Relaxed crystal structures

NaFe16Ge7O32 (R3m), relaxed in r2SCAN+U:
{"group": "R3m", "cell": {"a": 11.937, "c": 14.788}, "sites": [["Na", "3a", 0, 0, -0.0021], ["Ge", "9b", 0.1658, -0.1658, 0.3304], ["Ge", "3a", 0, 0, 0.2534], ["Ge", "9b", -0.1667, 0.1667, -0.081], ["Fe", "3a", 0, 0, 0.6247], ["Fe", "9b", -0.0835, 0.0835, 0.4587], ["Fe", "9b", -0.1677, 0.1677, 0.2934], ["Fe", "9b", -0.2505, 0.2505, 0.1218], ["Fe", "18c", 0.0017, -0.2521, 0.1265], ["O", "3a", 0, 0, 0.8502], ["O", "9b", 0.1005, -0.1005, 0.0462], ["O", "9b", -0.1644, 0.1644, 0.5443], ["O", "9b", -0.0872, 0.0872, 0.7026], ["O", "18c", 0.0038, -0.2437, 0.3701], ["O", "3a", 0, 0, 0.3746], ["O", "9b", -0.2467, 0.2467, -0.1244], ["O", "9b", -0.167, 0.167, 0.0391], ["O", "9b", -0.0818, 0.0818, 0.2135], ["O", "18c", -0.3353, -0.4159, 0.2127]]}

CdFe16Ge7O32 (P-43m), relaxed in r2SCAN+U:
{"group": "P-43m", "cell": {"a": 8.477}, "sites": [["Cd", "1a", 0, 0, 0], ["Fe", "4e", 0.3733, 0.3733, 0.3733], ["Fe", "12i", 0.1284, 0.1284, 0.38], ["Ge", "3c", 0, 0.5, 0.5], ["Ge", "4e", 0.7486, 0.7486, 0.7486], ["O", "4e", 0.1472, 0.1472, 0.1472], ["O", "4e", 0.6267, 0.6267, 0.6267], ["O", "12i", 0.13, 0.13, 0.6267], ["O", "12i", 0.3819, 0.3819, 0.1248]]}

CdFe15TiGe7O32 (Cm), relaxed in HSE06:
{"group": "Cm", "cell": {"a": 11.979, "b": 11.944, "c": 8.511, "beta": 89.77}, "sites": [["Cd", "2a", -0.0063, 0, 0.0033], ["Ge", "2a", 0.4995, 0, -0.0005], ["Ge", "4b", 0.2483, 0.2484, 0.4995], ["Ge", "2a", 0.2523, 0, 0.2538], ["Ge", "2a", 0.7487, 0, 0.2517], ["Ge", "4b", 0.0043, 0.2499, 0.7508], ["Fe", "2a", 0.626, 0, 0.6259], ["Fe", "2a", 0.3778, 0, 0.6255], ["Fe", "4b", 0.5007, 0.1244, 0.3742], ["Ti", "2a", 0.1259, 0, 0.6294], ["Fe", "2a", 0.8707, 0, 0.6178], ["Fe", "4b", -0.0013, 0.1286, 0.3766], ["Fe", "4b", 0.3756, 0.2461, 0.1299], ["Fe", "4b", 0.2468, 0.3751, 0.8715], ["Fe", "4b", 0.1255, 0.254, 0.1291], ["Fe", "4b", 0.2585, 0.1286, 0.8764], ["O", "2a", 0.8546, 0, 0.847], ["O", "2a", 0.1411, 0, 0.8387], ["O", "4b", 0.0009, 0.146, 0.1449], ["O", "2a", 0.3715, 0, 0.3778], ["O", "2a", 0.6285, 0, 0.3754], ["O", "4b", 0.5004, 0.1306, 0.6283], ["O", "2a", 0.3788, 0, 0.875], ["O", "2a", 0.616, 0, 0.8726], ["O", "4b", 0.4994, 0.1174, 0.1236], ["O", "4b", 0.6272, 0.2498, 0.3841], ["O", "4b", 0.7479, 0.1318, 0.6181], ["O", "4b", 0.3716, 0.2452, 0.3871], ["O", "4b", 0.2441, 0.1222, 0.617], ["O", "2a", 0.8712, 0, 0.3729], ["O", "2a", 0.1331, 0, 0.384], ["O", "4b", 0.0114, 0.123, 0.6308], ["O", "4b", 0.1262, 0.2475, 0.8688], ["O", "4b", 0.2519, 0.1201, 0.1309], ["O", "4b", 0.383, 0.2517, 0.8683], ["O", "4b", 0.2488, 0.3786, 0.1316]]}

MgCdFe15Ge7O32 (R3m), relaxed in r2SCAN+U:
{"group": "R3m", "cell": {"a": 11.948, "c": 14.726}, "sites": [["Cd", "3a", 0, 0, 0.0009], ["Ge", "9b", 0.168, -0.168, 0.3334], ["Ge", "3a", 0, 0, 0.251], ["Ge", "9b", -0.1689, 0.1689, -0.0841], ["Mg", "3a", 0, 0, 0.6242], ["Fe", "9b", -0.0851, 0.0851, 0.4567], ["Fe", "9b", -0.164, 0.164, 0.2925], ["Fe", "9b", -0.25, 0.25, 0.1216], ["Fe", "18c", 0.0008, -0.2542, 0.1267], ["O", "3a", 0, 0, 0.8559], ["O", "9b", 0.0984, -0.0984, 0.0505], ["O", "9b", -0.1652, 0.1652, 0.5463], ["O", "9b", -0.0841, 0.0841, 0.702], ["O", "18c", 0.0076, -0.2439, 0.3753], ["O", "3a", 0, 0, 0.3722], ["O", "9b", -0.2503, 0.2503, -0.1256], ["O", "9b", -0.1674, 0.1674, 0.0372], ["O", "9b", -0.0814, 0.0814, 0.2106], ["O", "18c", -0.3397, -0.4168, 0.2089]]}

CdFe16Ge7O32 (Cm), relaxed in r2SCAN+U:
{"group": "Cm", "cell": {"a": 11.982, "b": 11.947, "c": 10.405, "beta": 125.08}, "sites": [["Cd", "2a", 0, 0, 0], ["Fe", "2a", 0.0627, 0, 0.3749], ["Fe", "2a", 0.3167, 0, 0.3744], ["Fe", "2a", 0.5616, 0, 0.3732], ["Fe", "2a", 0.8109, 0, 0.3668], ["Fe", "4b", 0.0617, 0.2533, 0.8705], ["Fe", "4b", 0.3072, 0.3726, 0.1263], ["Fe", "4b", 0.3103, 0.2449, 0.8699], ["Fe", "4b", 0.3113, 0.3773, 0.6218], ["Fe", "4b", 0.3141, 0.1266, 0.6248], ["Fe", "4b", 0.318, 0.1254, 0.1259], ["Ge", "2a", 0.1232, 0, 0.7446], ["Ge", "2a", 0.4988, 0, 0.9974], ["Ge", "2a", 0.6235, 0, 0.7483], ["Ge", "4b", 0.0021, 0.2492, 0.4991], ["Ge", "4b", 0.1245, 0.2498, 0.2509], ["O", "2a", 0.1803, 0, 0.6181], ["O", "2a", 0.2186, 0, 0.145], ["O", "2a", 0.4406, 0, 0.6221], ["O", "2a", 0.4441, 0, 0.1224], ["O", "2a", 0.6793, 0, 0.1242], ["O", "2a", 0.6874, 0, 0.6293], ["O", "2a", 0.9294, 0, 0.151], ["O", "2a", 0.9397, 0, 0.6234], ["O", "4b", 0.1813, 0.1257, 0.3706], ["O", "4b", 0.183, 0.2484, 0.6154], ["O", "4b", 0.1833, 0.3784, 0.8684], ["O", "4b", 0.1848, 0.121, 0.8649], ["O", "4b", 0.1867, 0.251, 0.132], ["O", "4b", 0.1893, 0.3706, 0.3768], ["O", "4b", 0.4251, 0.3552, 0.8475], ["O", "4b", 0.4356, 0.25, 0.6129], ["O", "4b", 0.4375, 0.1173, 0.8713], ["O", "4b", 0.4435, 0.2495, 0.1284], ["O", "4b", 0.4452, 0.3754, 0.3836], ["O", "4b", 0.4469, 0.1302, 0.3805]]}

HgFe16Ge7O32 (Cm), relaxed in r2SCAN+U:
{"group": "Cm", "cell": {"a": 12.012, "b": 11.988, "c": 10.397, "beta": 125.22}, "sites": [["Hg", "2a", -0.0016, 0, -0.005], ["Fe", "2a", 0.0654, 0, 0.3762], ["Fe", "2a", 0.3176, 0, 0.3778], ["Fe", "2a", 0.5616, 0, 0.374], ["Fe", "2a", 0.8114, 0, 0.3743], ["Fe", "4b", 0.0627, 0.2546, 0.8697], ["Fe", "4b", 0.3068, 0.3739, 0.1268], ["Fe", "4b", 0.3096, 0.2446, 0.8689], ["Fe", "4b", 0.3098, 0.3719, 0.6187], ["Fe", "4b", 0.3132, 0.1262, 0.6247], ["Fe", "4b", 0.3178, 0.1264, 0.1257], ["Ge", "2a", 0.1225, 0, 0.7457], ["Ge", "2a", 0.5001, 0, 0.9993], ["Ge", "2a", 0.6235, 0, 0.7472], ["Ge", "4b", 0.0016, 0.2485, 0.4983], ["Ge", "4b", 0.1225, 0.2489, 0.2478], ["O", "2a", 0.1821, 0, 0.621], ["O", "2a", 0.2254, 0, 0.1488], ["O", "2a", 0.4393, 0, 0.6236], ["O", "2a", 0.4422, 0, 0.1222], ["O", "2a", 0.6801, 0, 0.127], ["O", "2a", 0.6842, 0, 0.6273], ["O", "2a", 0.9289, 0, 0.1555], ["O", "2a", 0.942, 0, 0.6256], ["O", "4b", 0.1798, 0.1252, 0.3673], ["O", "4b", 0.1813, 0.2427, 0.6159], ["O", "4b", 0.1837, 0.3788, 0.8695], ["O", "4b", 0.1859, 0.121, 0.8683], ["O", "4b", 0.1863, 0.2495, 0.1296], ["O", "4b", 0.1853, 0.3693, 0.3717], ["O", "4b", 0.4271, 0.3493, 0.85], ["O", "4b", 0.4392, 0.2445, 0.6156], ["O", "4b", 0.44, 0.118, 0.8751], ["O", "4b", 0.4412, 0.2495, 0.1268], ["O", "4b", 0.4431, 0.3756, 0.3831], ["O", "4b", 0.446, 0.1307, 0.3786]]}

CdNiFe15Ge7O32 (Cm), relaxed in r2SCAN+U:
{"group": "Cm", "cell": {"a": 11.984, "b": 11.93, "c": 8.483, "beta": 89.91}, "sites": [["Cd", "2a", 0.0017, 0, -0.0016], ["Ge", "2a", 0.5002, 0, 0.0002], ["Ge", "4b", 0.2492, 0.2483, 0.5006], ["Ge", "2a", 0.2506, 0, 0.2525], ["Ge", "2a", 0.7489, 0, 0.2517], ["Ge", "4b", 0.0007, 0.2494, 0.7476], ["Fe", "2a", 0.6252, 0, 0.6251], ["Fe", "2a", 0.3746, 0, 0.626], ["Fe", "4b", 0.4998, 0.1274, 0.3725], ["Ni", "2a", 0.1288, 0, 0.6216], ["Fe", "2a", 0.8706, 0, 0.6238], ["Fe", "4b", 0.0007, 0.1261, 0.3799], ["Fe", "4b", 0.3739, 0.2459, 0.1284], ["Fe", "4b", 0.2462, 0.3746, 0.8715], ["Fe", "4b", 0.1261, 0.2539, 0.1277], ["Fe", "4b", 0.254, 0.1254, 0.8712], ["O", "2a", 0.8536, 0, 0.8557], ["O", "2a", 0.1483, 0, 0.8525], ["O", "4b", -0.0001, 0.1464, 0.1495], ["O", "2a", 0.3728, 0, 0.3725], ["O", "2a", 0.6266, 0, 0.3722], ["O", "4b", 0.4994, 0.1286, 0.6247], ["O", "2a", 0.382, 0, 0.8761], ["O", "2a", 0.6181, 0, 0.8754], ["O", "4b", 0.5002, 0.1184, 0.1256], ["O", "4b", 0.628, 0.2496, 0.3814], ["O", "4b", 0.745, 0.1299, 0.6181], ["O", "4b", 0.372, 0.2486, 0.3838], ["O", "4b", 0.2515, 0.1254, 0.6174], ["O", "2a", 0.871, 0, 0.3733], ["O", "2a", 0.1276, 0, 0.3727], ["O", "4b", 0.0028, 0.127, 0.6253], ["O", "4b", 0.1214, 0.2505, 0.8702], ["O", "4b", 0.2514, 0.1217, 0.1302], ["O", "4b", 0.3788, 0.249, 0.8684], ["O", "4b", 0.2483, 0.378, 0.1305]]}

CaFe16Ge7O32 (Cm), relaxed in r2SCAN+U:
{"group": "Cm", "cell": {"a": 12.02, "b": 11.967, "c": 10.423, "beta": 125.2}, "sites": [["Ca", "2a", -0.0021, 0, -0.0029], ["Fe", "2a", 0.0633, 0, 0.3739], ["Fe", "2a", 0.3173, 0, 0.3746], ["Fe", "2a", 0.5622, 0, 0.3746], ["Fe", "2a", 0.811, 0, 0.3712], ["Fe", "4b", 0.0617, 0.2555, 0.8679], ["Fe", "4b", 0.3063, 0.3733, 0.127], ["Fe", "4b", 0.3099, 0.2434, 0.8683], ["Fe", "4b", 0.3108, 0.3727, 0.6199], ["Fe", "4b", 0.3147, 0.1272, 0.6255], ["Fe", "4b", 0.3188, 0.1252, 0.1264], ["Ge", "2a", 0.1232, 0, 0.7432], ["Ge", "2a", 0.4996, 0, 0.9985], ["Ge", "2a", 0.6224, 0, 0.7462], ["Ge", "4b", 0.0019, 0.2487, 0.4981], ["Ge", "4b", 0.1237, 0.2502, 0.2499], ["O", "2a", 0.182, 0, 0.6182], ["O", "2a", 0.2217, 0, 0.1462], ["O", "2a", 0.4395, 0, 0.6219], ["O", "2a", 0.4446, 0, 0.1228], ["O", "2a", 0.6795, 0, 0.1255], ["O", "2a", 0.6872, 0, 0.6298], ["O", "2a", 0.9282, 0, 0.1548], ["O", "2a", 0.9416, 0, 0.6251], ["O", "4b", 0.1802, 0.1256, 0.3688], ["O", "4b", 0.1818, 0.2452, 0.6151], ["O", "4b", 0.184, 0.3791, 0.8688], ["O", "4b", 0.1854, 0.1208, 0.8653], ["O", "4b", 0.1862, 0.2504, 0.1313], ["O", "4b", 0.188, 0.37, 0.3753], ["O", "4b", 0.426, 0.3506, 0.8481], ["O", "4b", 0.4369, 0.2468, 0.6131], ["O", "4b", 0.4383, 0.1168, 0.872], ["O", "4b", 0.4427, 0.2502, 0.1276], ["O", "4b", 0.4439, 0.3758, 0.3839], ["O", "4b", 0.4476, 0.1305, 0.3802]]}

CaFe15ScGe7O32 (P1), relaxed in r2SCAN+U:
{"group": "P1", "cell": {"a": 8.497, "b": 8.525, "c": 10.406, "alpha": 66.01, "beta": 66.09, "gamma": 90}, "sites": [["Ca", "1a", 0, 0, 0], ["Fe", "1a", 0.0667, 0.3168, 0.1276], ["Fe", "1a", 0.1901, 0.1911, 0.3703], ["Fe", "1a", 0.1978, 0.6922, 0.8677], ["Fe", "1a", 0.3158, 0.0672, 0.1285], ["Fe", "1a", 0.327, 0.0659, 0.6143], ["Fe", "1a", 0.4417, 0.4449, 0.3695], ["Fe", "1a", 0.452, 0.9437, 0.8658], ["Fe", "1a", 0.5555, 0.8086, 0.1282], ["Fe", "1a", 0.568, 0.8206, 0.6181], ["Fe", "1a", 0.6814, 0.2003, 0.8704], ["Fe", "1a", 0.6836, 0.6854, 0.3746], ["Fe", "1a", 0.8086, 0.5584, 0.1257], ["Fe", "1a", 0.8139, 0.5698, 0.619], ["Fe", "1a", 0.9303, 0.4483, 0.8732], ["Fe", "1a", 0.9434, 0.9444, 0.375], ["Sc", "1a", 0.0647, 0.3185, 0.6203], ["Ge", "1a", 0.1294, 0.6311, 0.244], ["Ge", "1a", 0.2505, 0.7505, 0.5], ["Ge", "1a", 0.3785, 0.3852, 0.7468], ["Ge", "1a", 0.4995, 0.5047, 0.9961], ["Ge", "1a", 0.6241, 0.1299, 0.2487], ["Ge", "1a", 0.7544, 0.2543, 0.4959], ["Ge", "1a", 0.8785, 0.8787, 0.7463], ["O", "1a", 0.057, 0.0629, 0.6323], ["O", "1a", 0.0678, 0.5723, 0.6154], ["O", "1a", 0.0746, 0.5736, 0.1156], ["O", "1a", 0.077, 0.0783, 0.1446], ["O", "1a", 0.1859, 0.4482, 0.3681], ["O", "1a", 0.196, 0.9361, 0.3846], ["O", "1a", 0.1973, 0.4496, 0.8665], ["O", "1a", 0.2273, 0.9241, 0.8476], ["O", "1a", 0.3086, 0.3176, 0.6331], ["O", "1a", 0.3107, 0.8104, 0.1239], ["O", "1a", 0.313, 0.8028, 0.6246], ["O", "1a", 0.3233, 0.3248, 0.1205], ["O", "1a", 0.4232, 0.6817, 0.3834], ["O", "1a", 0.4383, 0.6824, 0.8715], ["O", "1a", 0.4395, 0.2032, 0.8647], ["O", "1a", 0.4406, 0.1901, 0.3732], ["O", "1a", 0.5576, 0.5596, 0.1189], ["O", "1a", 0.5596, 0.5668, 0.621], ["O", "1a", 0.5634, 0.0708, 0.127], ["O", "1a", 0.5821, 0.068, 0.614], ["O", "1a", 0.682, 0.4576, 0.8661], ["O", "1a", 0.6844, 0.4258, 0.3808], ["O", "1a", 0.6866, 0.9498, 0.3664], ["O", "1a", 0.6967, 0.9369, 0.8673], ["O", "1a", 0.7789, 0.778, 0.1446], ["O", "1a", 0.8046, 0.3119, 0.128], ["O", "1a", 0.8158, 0.3209, 0.6134], ["O", "1a", 0.8221, 0.8213, 0.6216], ["O", "1a", 0.9249, 0.2269, 0.851], ["O", "1a", 0.9416, 0.1992, 0.3798], ["O", "1a", 0.9474, 0.6884, 0.3658], ["O", "1a", 0.9495, 0.7001, 0.8634]]}
